Relaxed structures from a DFT study of interstitial H in CdTe (F-43m)

They can include metastable forms, forms that only their symmetry keeps from distorting, and reference structures, such as a clean host or a free molecule. Many lattices were held, and may come from another functional. Learned potentials proposed many of the starting structures, and made any amorphous part.

A supercell with the defect (32 Cd, 1 H and 32 Te atoms, charge +1), relaxed in r2SCAN:
65
Lattice="0 0 13.1147 0 13.1149 0 -13.1149 0 0" pbc="T T T"
Cd -9.794 3.273 0.027
Cd -9.801 9.875 0.003
Cd -3.292 9.884 0.026
H -0.93 5.646 0.911
Te -11.454 1.623 1.629
Te -8.167 4.918 1.64
Te -4.929 8.212 1.627
Te -1.633 11.498 1.637
Te -4.944 1.607 1.656
Te -11.429 8.234 1.688
Te -8.183 11.484 1.651
Te -1.877 4.673 1.885
Cd -6.572 3.267 3.29
Cd -9.794 6.53 3.284
Cd -6.565 9.845 3.287
Cd -0.027 9.879 3.284
Cd -9.83 13.109 3.289
Cd -3.29 13.102 3.288
Cd -13.001 3.169 3.388
Cd -3.399 6.668 3.394
Te -8.197 1.63 4.928
Te -1.651 1.613 4.944
Te -11.453 4.928 4.934
Te -4.944 4.901 4.95
Te -8.198 8.2 4.922
Te -1.624 8.211 4.929
Te -11.469 11.47 4.923
Te -4.921 11.469 4.926
Cd -9.83 3.268 6.564
Cd -3.29 3.269 6.57
Cd -13.105 6.573 6.559
Cd -6.573 6.575 6.567
Cd -9.837 9.84 6.563
Cd -3.288 9.845 6.561
Cd -13.099 13.108 6.564
Cd -6.562 13.111 6.561
Te -11.469 1.635 8.202
Te -4.921 1.631 8.203
Te -8.183 4.906 8.188
Te -1.633 4.92 8.174
Te -11.471 8.197 8.207
Te -4.919 8.201 8.199
Te -8.196 11.473 8.199
Te -1.647 11.487 8.185
Cd -6.565 3.27 9.827
Cd -0.027 3.273 9.793
Cd -3.292 6.531 9.788
Cd -9.802 6.555 9.798
Cd -6.566 9.841 9.831
Cd -0.005 9.875 9.797
Cd -9.837 13.109 9.832
Cd -3.288 13.112 9.827
Te -11.429 4.869 11.438
Te -1.692 8.24 11.432
Te -8.198 1.635 11.473
Te -1.624 1.628 11.461
Te -4.929 4.93 11.46
Te -8.204 8.199 11.473
Te -11.471 11.465 11.476
Te -4.92 11.474 11.471
Cd -12.692 6.988 12.684
Cd -3.399 3.163 13.005
Cd -6.568 6.573 13.099
Cd -13.105 13.113 13.099
Cd -6.573 13.105 13.097

A supercell with the defect (32 Cd, 1 H and 32 Te atoms, charge +1), relaxed in HSE06:
65
Lattice="0 0 13.1147 0 13.1149 0 -13.1149 0 0" pbc="T T T"
Cd -9.796 3.274 0.026
Cd -3.288 9.881 0.024
H -0.953 5.631 0.926
Te -11.456 1.627 1.63
Te -8.17 4.919 1.639
Te -4.926 8.211 1.628
Te -1.634 11.497 1.638
Te -4.948 1.605 1.66
Te -11.421 8.244 1.681
Te -8.182 11.486 1.653
Te -1.892 4.659 1.899
Cd -6.576 3.267 3.29
Cd -9.796 6.532 3.283
Cd -6.564 9.843 3.287
Cd -0.027 9.876 3.283
Cd -9.831 13.109 3.288
Cd -3.29 13.099 3.289
Cd -13.006 3.162 3.396
Cd -3.406 6.663 3.4
Te -8.2 1.629 4.928
Te -1.655 1.61 4.947
Te -11.456 4.927 4.931
Te -8.197 8.198 4.92
Te -1.626 8.209 4.927
Te -11.472 11.471 4.92
Te -4.922 11.469 4.927
Te -4.948 4.897 4.953
Cd -9.831 3.269 6.563
Cd -3.29 3.268 6.573
Cd -13.106 6.57 6.559
Cd -6.572 6.574 6.568
Cd -9.834 9.841 6.558
Cd -3.287 9.843 6.561
Cd -13.1 13.106 6.566
Cd -6.562 13.11 6.562
Te -11.472 1.637 8.201
Te -4.922 1.63 8.204
Te -8.182 4.904 8.186
Te -1.634 4.92 8.175
Te -11.47 8.198 8.201
Te -4.918 8.199 8.198
Te -8.197 11.473 8.2
Te -1.65 11.489 8.183
Cd -9.835 -0.001 9.831
Cd -6.564 3.27 9.829
Cd -0.027 3.275 9.796
Cd -3.288 6.533 9.792
Cd -9.792 6.561 9.789
Cd -6.561 9.842 9.83
Cd -13.113 9.883 9.789
Cd -3.287 13.111 9.829
Te -11.421 4.876 11.428
Te -1.683 8.248 11.424
Te -8.197 1.637 11.474
Te -1.626 1.63 11.463
Te -4.926 4.929 11.461
Te -8.198 8.2 11.472
Te -11.47 11.471 11.474
Te -4.918 11.474 11.473
Cd -12.681 6.996 12.677
Cd -3.406 3.157 13.009
Cd -6.564 6.571 13.101
Cd -9.792 9.883 13.111
Cd -13.106 13.113 13.102
Cd -6.572 13.104 13.098

A supercell with the defect (32 Cd, 1 H and 32 Te atoms, charge +1), relaxed in PBEsol:
65
Lattice="0 0 13.1147 0 13.1149 0 -13.1149 0 0" pbc="T T T"
Cd -9.798 3.275 0.025
Cd -3.29 9.881 0.022
H -0.942 5.642 0.915
Te -11.453 1.623 1.632
Te -8.169 4.917 1.64
Te -4.928 8.211 1.628
Te -1.634 11.496 1.638
Te -4.948 1.603 1.659
Te -11.421 8.241 1.679
Te -8.185 11.482 1.651
Te -1.894 4.651 1.906
Cd -6.575 3.268 3.289
Cd -9.798 6.533 3.282
Cd -6.564 9.844 3.285
Cd -0.024 9.876 3.281
Cd -9.829 13.109 3.289
Cd -3.29 13.101 3.288
Cd -13.005 3.165 3.392
Cd -3.403 6.661 3.397
Te -8.197 1.629 4.928
Te -1.653 1.609 4.948
Te -11.453 4.925 4.935
Te -8.197 8.198 4.921
Te -1.625 8.21 4.928
Te -11.47 11.471 4.921
Te -4.921 11.469 4.927
Te -4.948 4.898 4.954
Cd -9.829 3.269 6.564
Cd -3.291 3.27 6.571
Cd -13.107 6.57 6.557
Cd -6.574 6.573 6.568
Cd -9.834 9.842 6.557
Cd -3.286 9.845 6.559
Cd -13.101 13.106 6.566
Cd -6.562 13.111 6.561
Te -11.47 1.636 8.201
Te -4.921 1.631 8.203
Te -8.185 4.907 8.19
Te -1.634 4.919 8.176
Te -11.469 8.199 8.199
Te -4.918 8.201 8.197
Te -8.196 11.473 8.199
Te -1.647 11.486 8.186
Cd -9.834 0 9.83
Cd -6.564 3.272 9.828
Cd -0.024 3.277 9.796
Cd -3.29 6.535 9.791
Cd -9.799 6.566 9.794
Cd -6.561 9.844 9.828
Cd -13.109 9.878 9.794
Cd -3.286 13.113 9.828
Te -11.421 4.878 11.431
Te -1.684 8.248 11.424
Te -8.197 1.637 11.474
Te -1.625 1.63 11.462
Te -4.928 4.929 11.461
Te -8.196 8.202 11.47
Te -11.469 11.474 11.473
Te -4.918 11.475 11.471
Cd -12.701 6.979 12.693
Cd -3.403 3.161 13.011
Cd -13.107 0 13.102
Cd -6.566 6.572 13.1
Cd -9.799 9.878 13.107
Cd -6.574 13.104 13.099

A supercell with the defect (32 Cd, 1 H and 32 Te atoms, charge +1), relaxed in RPBE:
65
Lattice="0 0 13.1147 0 13.1149 0 -13.1149 0 0" pbc="T T T"
Cd -9.787 3.274 0.033
Cd -9.81 9.868 0.019
Cd -3.291 9.891 0.031
H -0.934 5.656 0.901
Te -11.449 1.62 1.624
Te -8.156 4.919 1.639
Te -4.931 8.215 1.622
Te -1.631 11.506 1.636
Te -4.94 1.611 1.653
Te -11.435 8.226 1.703
Te -8.181 11.486 1.652
Te -1.88 4.67 1.887
Cd -6.566 3.266 3.291
Cd -9.787 6.525 3.283
Cd -6.565 9.844 3.288
Cd -0.031 9.883 3.282
Cd -9.83 13.107 3.291
Cd -3.289 13.108 3.288
Cd -12.989 3.177 3.38
Cd -3.394 6.676 3.386
Te -8.195 1.63 4.928
Te -1.647 1.62 4.938
Te -11.449 4.933 4.937
Te -4.94 4.904 4.946
Te -8.2 8.202 4.924
Te -1.62 8.213 4.93
Te -11.468 11.468 4.924
Te -4.919 11.471 4.925
Cd -9.83 3.266 6.565
Cd -3.289 3.269 6.564
Cd -13.099 6.578 6.56
Cd -6.57 6.578 6.564
Cd -9.842 9.835 6.57
Cd -3.287 9.844 6.561
Cd -13.097 13.113 6.559
Cd -6.561 13.11 6.562
Te -11.468 1.633 8.205
Te -4.919 1.632 8.201
Te -8.181 4.905 8.186
Te -1.631 4.921 8.166
Te -11.473 8.195 8.219
Te -4.921 8.204 8.2
Te -8.197 11.472 8.2
Te -1.648 11.491 8.181
Cd -6.565 3.269 9.828
Cd -0.031 3.275 9.789
Cd -9.809 6.538 9.804
Cd -3.291 6.527 9.781
Cd -6.573 9.836 9.837
Cd -0.021 9.869 9.803
Cd -9.841 13.102 9.837
Cd -3.287 13.112 9.828
Te -11.434 4.854 11.446
Te -1.709 8.235 11.437
Te -8.2 1.634 11.47
Te -1.62 1.627 11.459
Te -4.931 4.935 11.457
Te -8.217 8.198 11.474
Te -11.473 11.453 11.477
Te -4.921 11.472 11.468
Cd -12.7 6.984 12.688
Cd -3.394 3.171 12.996
Cd -6.568 6.58 13.092
Cd -13.099 13.112 13.093
Cd -6.57 13.108 13.094
